Relaxed surfaces of ReCuAgCl6 (P21)

Miller indices refer to the conventional cell with roughly a = 6.5 Å, b = 11.3 Å, c = 6.3 Å, beta = 110.2°. A slab's termination, or an adsorbate's site, needn't be the most stable one. Unless it was free, the lattice is the bulk crystal's, which may come from another functional.

A (001) slab (8 Ag, 48 Cl, 8 Cu and 8 Re atoms), relaxed in r2SCAN+rVV10 with the first 28 atoms held:
72
Lattice="11.1087 0 0 0 12.9784 0 0 0 23.7448" pbc="T T F"
Cl 3.859 0.082 10.442
Cl 0.059 0.578 10.379
Cl 5.605 3.793 10.36
Cl 3.859 6.572 10.442
Cl 0.059 7.067 10.379
Cl 5.605 10.282 10.36
Cl 7.191 0.231 10.497
Cl 1.658 3.53 10.487
Cl 9.433 3.467 10.529
Cl 7.191 6.72 10.497
Cl 1.658 10.019 10.487
Cl 9.433 9.956 10.529
Cu 7.403 2.488 10.864
Cu 7.403 8.978 10.864
Cu 1.849 3.471 12.88
Cu 1.849 9.96 12.88
Cl 3.879 2.493 13.216
Cl 1.637 5.728 13.247
Cl 3.879 8.982 13.216
Cl 1.637 12.217 13.247
Cl 7.212 2.429 13.258
Cl 9.414 5.877 13.303
Cl 7.212 8.918 13.258
Cl 9.414 12.366 13.303
Cl 0.051 2.166 13.385
Cl 5.614 5.381 13.365
Cl 0.051 8.655 13.385
Cl 5.614 11.871 13.365
Cl 3.871 4.82 7.626
Cl 7.19 4.799 7.636
Cl 3.871 11.309 7.626
Cl 7.19 11.288 7.636
Cl 5.585 1.201 7.689
Cl 1.626 1.531 7.651
Cl 9.42 1.72 7.692
Cl 0.119 4.484 7.719
Cl 5.585 7.691 7.689
Cl 1.626 8.02 7.651
Cl 9.42 8.209 7.692
Cl 0.119 10.974 7.719
Cu 1.912 5.822 8.085
Cu 1.912 12.311 8.085
Ag 9.232 5.826 8.907
Ag 9.232 12.315 8.907
Re 5.572 5.782 9.009
Re 5.572 12.271 9.009
Re 11.085 2.506 9.099
Re 11.085 8.995 9.099
Ag 3.718 2.411 9.165
Ag 3.718 8.901 9.165
Re 5.531 3.453 14.646
Ag 9.272 3.548 14.58
Re 5.531 9.943 14.646
Ag 9.272 10.037 14.58
Re 0.017 0.178 14.736
Re 0.017 6.667 14.736
Ag 3.678 0.133 14.838
Ag 3.678 6.622 14.838
Cu 7.466 0.137 15.66
Cu 7.466 6.627 15.66
Cl 5.673 1.475 16.026
Cl 5.673 7.964 16.026
Cl 9.425 1.139 16.119
Cl 1.635 1.16 16.109
Cl 3.866 4.239 16.053
Cl 7.18 4.428 16.094
Cl 0.031 4.758 16.056
Cl 1.635 7.649 16.109
Cl 9.425 7.628 16.119
Cl 3.866 10.728 16.053
Cl 7.18 10.917 16.094
Cl 0.031 11.247 16.056

A (001) slab with CO added as an adsorbate (8 Ag, 1 C, 48 Cl, 8 Cu, 1 O and 8 Re atoms), relaxed in r2SCAN+rVV10 with the first 36 atoms held:
74
Lattice="11.1087 0 0 0 12.9784 0 0 0 23.7448" pbc="T T F"
Cl 5.585 1.201 6.439
Cl 1.626 1.531 6.401
Cl 9.42 1.72 6.442
Cl 3.871 4.82 6.376
Cl 7.19 4.799 6.386
Cl 5.585 7.691 6.439
Cl 1.626 8.02 6.401
Cl 9.42 8.209 6.442
Cl 3.871 11.309 6.376
Cl 7.19 11.288 6.386
Cl 0.119 4.484 6.469
Cl 0.119 10.974 6.469
Cu 1.912 5.822 6.835
Cu 1.912 12.311 6.835
Ag 9.232 5.826 7.657
Ag 9.232 12.315 7.657
Re 11.085 2.506 7.849
Re 5.572 5.782 7.759
Re 11.085 8.995 7.849
Re 5.572 12.271 7.759
Ag 3.718 2.411 7.915
Ag 3.718 8.901 7.915
Cl 0.059 0.578 9.129
Cl 5.605 3.793 9.11
Cl 0.059 7.067 9.129
Cl 5.605 10.282 9.11
Cl 3.859 0.082 9.192
Cl 7.191 0.231 9.247
Cl 1.658 3.53 9.237
Cl 3.859 6.572 9.192
Cl 7.191 6.72 9.247
Cl 1.658 10.019 9.237
Cl 9.433 3.467 9.279
Cl 9.433 9.956 9.279
Cu 7.403 2.488 9.614
Cu 7.403 8.978 9.614
Cu 1.902 9.96 11.646
Cu 1.9 3.442 11.672
Cl 3.887 2.419 12.023
Cl 7.206 2.44 12.012
Cl 1.551 5.671 12.046
Cl 3.915 8.948 11.995
Cl 7.262 9.054 11.965
Cl 0.081 2.138 12.091
Cl 5.511 5.359 12.096
Cl 1.684 12.191 12.082
Cl 9.449 12.352 12.051
Cl 9.238 6.027 12.187
Cl 0.112 8.646 12.156
Cl 5.463 11.908 12.18
Ag 9.296 3.54 13.208
Ag 9.341 10.048 13.338
Re 5.532 3.449 13.41
Re 5.559 9.954 13.402
Re 0.01 0.182 13.49
Ag 3.714 6.63 13.633
Re 0.003 6.695 13.56
Ag 3.658 0.06 13.855
Cu 7.683 6.617 14.038
Cl 5.859 7.909 14.656
Cl 9.411 1.212 14.829
Cl 5.668 1.483 14.828
Cl 3.861 4.229 14.821
Cl 7.182 4.468 14.794
Cl 11.026 4.765 14.84
Cl 7.235 10.926 14.822
Cl 1.602 1.215 14.878
Cl 1.684 7.584 14.899
Cl 3.913 10.6 14.909
Cl 0.012 11.3 14.883
Cl 9.513 7.735 14.982
Cu 7.471 0.173 15.568
C 7.441 0.096 17.394
O 7.434 0.049 18.524

A (001) slab with CO added as an adsorbate (8 Ag, 1 C, 48 Cl, 8 Cu, 1 O and 8 Re atoms, net moment 2 μB), relaxed in r2SCAN+rVV10 with the first 36 atoms held:
74
Lattice="11.1087 0 0 0 12.9784 0 0 0 23.7448" pbc="T T F"
Cl 5.585 1.201 6.439
Cl 1.626 1.531 6.401
Cl 9.42 1.72 6.442
Cl 3.871 4.82 6.376
Cl 7.19 4.799 6.386
Cl 5.585 7.691 6.439
Cl 1.626 8.02 6.401
Cl 9.42 8.209 6.442
Cl 3.871 11.309 6.376
Cl 7.19 11.288 6.386
Cl 0.119 4.484 6.469
Cl 0.119 10.974 6.469
Cu 1.912 5.822 6.835
Cu 1.912 12.311 6.835
Ag 9.232 5.826 7.657
Ag 9.232 12.315 7.657
Re 11.085 2.506 7.849
Re 5.572 5.782 7.759
Re 11.085 8.995 7.849
Re 5.572 12.271 7.759
Ag 3.718 2.411 7.915
Ag 3.718 8.901 7.915
Cl 0.059 0.578 9.129
Cl 5.605 3.793 9.11
Cl 0.059 7.067 9.129
Cl 5.605 10.282 9.11
Cl 3.859 0.082 9.192
Cl 7.191 0.231 9.247
Cl 1.658 3.53 9.237
Cl 3.859 6.572 9.192
Cl 7.191 6.72 9.247
Cl 1.658 10.019 9.237
Cl 9.433 3.467 9.279
Cl 9.433 9.956 9.279
Cu 7.403 2.488 9.614
Cu 7.403 8.978 9.614
Cu 1.884 3.347 11.615
Cl 9.548 12.332 11.817
Cl 3.97 2.539 11.99
Cl 7.084 8.825 12.03
Cl 1.764 12.35 12.026
Cl 0.003 2.214 12.142
Cl 7.287 2.472 12.067
Cl 5.796 5.419 12.08
Cl 1.792 5.586 12.075
Cl 9.598 5.795 12.103
Cl 0.521 8.548 12.185
Cl 4.086 9.293 12.227
Ag 9.447 9.754 12.218
Cl 5.887 12.051 12.44
Cu 7.703 0.308 12.982
Ag 3.885 6.876 13.094
Re 0.054 0.182 13.392
Re 5.56 3.554 13.456
Re 0.175 6.557 13.535
Ag 3.712 0.251 13.655
Ag 9.337 3.513 13.7
Re 5.756 10.079 13.809
Cu 1.715 9.718 13.853
Cu 7.545 6.755 14.488
Cl 7.991 10.451 14.477
Cl 0.064 11.134 14.606
Cl 9.262 0.92 14.681
Cl 3.914 4.515 14.728
Cl 9.597 7.578 14.841
Cl 3.515 10.676 14.816
Cl 1.514 1.149 14.915
Cl 5.599 1.655 14.852
Cl 7.221 4.528 14.896
Cl 0.188 4.694 14.914
Cl 1.825 7.529 14.957
Cl 5.709 7.958 14.964
C 5.848 11.056 15.48
O 5.938 11.625 16.47

A (001) slab (8 Ag, 48 Cl, 8 Cu and 8 Re atoms), relaxed in r2SCAN+rVV10 with the first 36 atoms held:
72
Lattice="11.1087 0 0 0 12.9784 0 0 0 23.7448" pbc="T T F"
Cl 5.585 1.201 6.439
Cl 1.626 1.531 6.401
Cl 9.42 1.72 6.442
Cl 3.871 4.82 6.376
Cl 7.19 4.799 6.386
Cl 5.585 7.691 6.439
Cl 1.626 8.02 6.401
Cl 9.42 8.209 6.442
Cl 3.871 11.309 6.376
Cl 7.19 11.288 6.386
Cl 0.119 4.484 6.469
Cl 0.119 10.974 6.469
Cu 1.912 5.822 6.835
Cu 1.912 12.311 6.835
Ag 9.232 5.826 7.657
Ag 9.232 12.315 7.657
Re 11.085 2.506 7.849
Re 5.572 5.782 7.759
Re 11.085 8.995 7.849
Re 5.572 12.271 7.759
Ag 3.718 2.411 7.915
Ag 3.718 8.901 7.915
Cl 0.059 0.578 9.129
Cl 5.605 3.793 9.11
Cl 0.059 7.067 9.129
Cl 5.605 10.282 9.11
Cl 3.859 0.082 9.192
Cl 7.191 0.231 9.247
Cl 1.658 3.53 9.237
Cl 3.859 6.572 9.192
Cl 7.191 6.72 9.247
Cl 1.658 10.019 9.237
Cl 9.433 3.467 9.279
Cl 9.433 9.956 9.279
Cu 7.403 2.488 9.614
Cu 7.403 8.978 9.614
Cu 1.892 3.426 11.668
Cu 1.891 9.913 11.662
Cl 3.905 2.408 11.976
Cl 7.284 2.556 11.979
Cl 3.906 8.898 11.97
Cl 7.287 9.043 11.978
Cl 5.45 5.38 12.121
Cl 1.568 5.666 12.063
Cl 5.455 11.868 12.119
Cl 1.57 12.156 12.053
Cl 0.064 2.143 12.153
Cl 9.258 5.951 12.24
Cl 0.067 8.63 12.158
Cl 9.257 12.443 12.238
Re 5.538 3.432 13.391
Re 5.537 9.918 13.387
Ag 9.324 3.483 13.496
Ag 9.329 9.983 13.489
Re 0.022 0.194 13.567
Re 0.018 6.682 13.574
Ag 3.711 0.074 13.751
Ag 3.71 6.563 13.758
Cu 7.657 0.108 14
Cu 7.665 6.608 13.999
Cl 5.855 1.417 14.668
Cl 5.852 7.905 14.665
Cl 3.853 4.101 14.838
Cl 7.14 4.483 14.812
Cl 3.852 10.591 14.831
Cl 7.141 10.964 14.812
Cl 1.691 1.155 14.876
Cl 0.02 4.779 14.9
Cl 1.689 7.637 14.885
Cl 0.035 11.268 14.894
Cl 9.513 1.183 15.013
Cl 9.511 7.68 15.017

A (001) slab (8 Ag, 48 Cl, 8 Cu and 8 Re atoms), relaxed in HSE06+D4 with the first 36 atoms held:
72
Lattice="11.1087 0 0 0 12.9784 0 0 0 23.7448" pbc="T T F"
Cl 5.585 1.201 6.439
Cl 1.626 1.531 6.401
Cl 9.42 1.72 6.442
Cl 3.871 4.82 6.376
Cl 7.19 4.799 6.386
Cl 5.585 7.691 6.439
Cl 1.626 8.02 6.401
Cl 9.42 8.209 6.442
Cl 3.871 11.309 6.376
Cl 7.19 11.288 6.386
Cl 0.119 4.484 6.469
Cl 0.119 10.974 6.469
Cu 1.912 5.822 6.835
Cu 1.912 12.311 6.835
Ag 9.232 5.826 7.657
Ag 9.232 12.315 7.657
Re 11.085 2.506 7.849
Re 5.572 5.782 7.759
Re 11.085 8.995 7.849
Re 5.572 12.271 7.759
Ag 3.718 2.411 7.915
Ag 3.718 8.901 7.915
Cl 0.059 0.578 9.129
Cl 5.605 3.793 9.11
Cl 0.059 7.067 9.129
Cl 5.605 10.282 9.11
Cl 3.859 0.082 9.192
Cl 7.191 0.231 9.247
Cl 1.658 3.53 9.237
Cl 3.859 6.572 9.192
Cl 7.191 6.72 9.247
Cl 1.658 10.019 9.237
Cl 9.433 3.467 9.279
Cl 9.433 9.956 9.279
Cu 7.403 2.488 9.614
Cu 7.403 8.978 9.614
Cu 1.869 3.472 11.736
Cu 1.869 9.961 11.736
Cl 3.927 2.482 12.007
Cl 1.619 5.745 12.032
Cl 3.927 8.971 12.007
Cl 1.619 12.234 12.032
Cl 0.037 2.148 12.118
Cl 7.217 2.476 12.074
Cl 9.386 5.907 12.116
Cl 0.037 8.637 12.118
Cl 7.217 8.965 12.074
Cl 9.386 12.396 12.116
Cl 5.567 5.396 12.164
Cl 5.567 11.885 12.164
Re 5.531 3.473 13.44
Ag 9.305 3.553 13.372
Re 5.531 9.962 13.44
Ag 9.305 10.042 13.372
Re 0.01 0.203 13.508
Re 0.01 6.692 13.508
Ag 3.67 0.154 13.649
Ag 3.67 6.643 13.649
Cu 7.48 0.165 14.434
Cu 7.48 6.654 14.434
Cl 5.666 1.518 14.826
Cl 3.858 4.235 14.837
Cl 0.041 4.802 14.841
Cl 5.666 8.007 14.826
Cl 3.858 10.724 14.837
Cl 0.041 11.291 14.841
Cl 1.618 1.202 14.865
Cl 9.464 1.174 14.916
Cl 7.164 4.436 14.885
Cl 1.618 7.691 14.865
Cl 9.464 7.663 14.916
Cl 7.164 10.925 14.885

A (001) slab with CO added as an adsorbate (8 Ag, 1 C, 48 Cl, 8 Cu, 1 O and 8 Re atoms), relaxed in HSE06+D4 with the first 36 atoms held:
74
Lattice="11.1087 0 0 0 12.9784 0 0 0 23.7448" pbc="T T F"
Cl 5.585 1.201 6.439
Cl 1.626 1.531 6.401
Cl 9.42 1.72 6.442
Cl 3.871 4.82 6.376
Cl 7.19 4.799 6.386
Cl 5.585 7.691 6.439
Cl 1.626 8.02 6.401
Cl 9.42 8.209 6.442
Cl 3.871 11.309 6.376
Cl 7.19 11.288 6.386
Cl 0.119 4.484 6.469
Cl 0.119 10.974 6.469
Cu 1.912 5.822 6.835
Cu 1.912 12.311 6.835
Ag 9.232 5.826 7.657
Ag 9.232 12.315 7.657
Re 11.085 2.506 7.849
Re 5.572 5.782 7.759
Re 11.085 8.995 7.849
Re 5.572 12.271 7.759
Ag 3.718 2.411 7.915
Ag 3.718 8.901 7.915
Cl 0.059 0.578 9.129
Cl 5.605 3.793 9.11
Cl 0.059 7.067 9.129
Cl 5.605 10.282 9.11
Cl 3.859 0.082 9.192
Cl 7.191 0.231 9.247
Cl 1.658 3.53 9.237
Cl 3.859 6.572 9.192
Cl 7.191 6.72 9.247
Cl 1.658 10.019 9.237
Cl 9.433 3.467 9.279
Cl 9.433 9.956 9.279
Cu 7.403 2.488 9.614
Cu 7.403 8.978 9.614
Cu 1.896 9.968 11.728
Cu 1.901 3.449 11.774
Cl 3.932 2.431 12.027
Cl 1.544 5.716 12.03
Cl 3.957 8.968 11.994
Cl 7.267 9.038 12.028
Cl 0.047 2.132 12.095
Cl 7.215 2.42 12.078
Cl 5.577 5.336 12.118
Cl 1.665 12.236 12.072
Cl 9.449 12.358 12.102
Cl 9.272 6.007 12.209
Cl 0.069 8.643 12.157
Cl 5.534 11.896 12.208
Ag 9.304 3.543 13.279
Re 5.546 3.442 13.437
Re 5.568 9.951 13.43
Ag 9.346 10.058 13.416
Re 0.016 0.201 13.503
Ag 3.701 6.634 13.553
Re 0.006 6.707 13.558
Ag 3.669 0.074 13.8
Cu 7.629 6.614 14.07
Cl 5.793 7.928 14.703
Cl 3.869 4.249 14.81
Cl 11.089 4.791 14.848
Cl 1.613 1.245 14.862
Cl 9.458 1.215 14.877
Cl 5.635 1.508 14.869
Cl 7.174 4.43 14.857
Cl 1.675 7.626 14.874
Cl 3.907 10.623 14.896
Cl 7.215 10.88 14.884
Cl 0.063 11.328 14.897
Cl 9.521 7.707 14.999
Cu 7.475 0.182 15.541
C 7.422 0.078 17.412
O 7.406 0.014 18.532
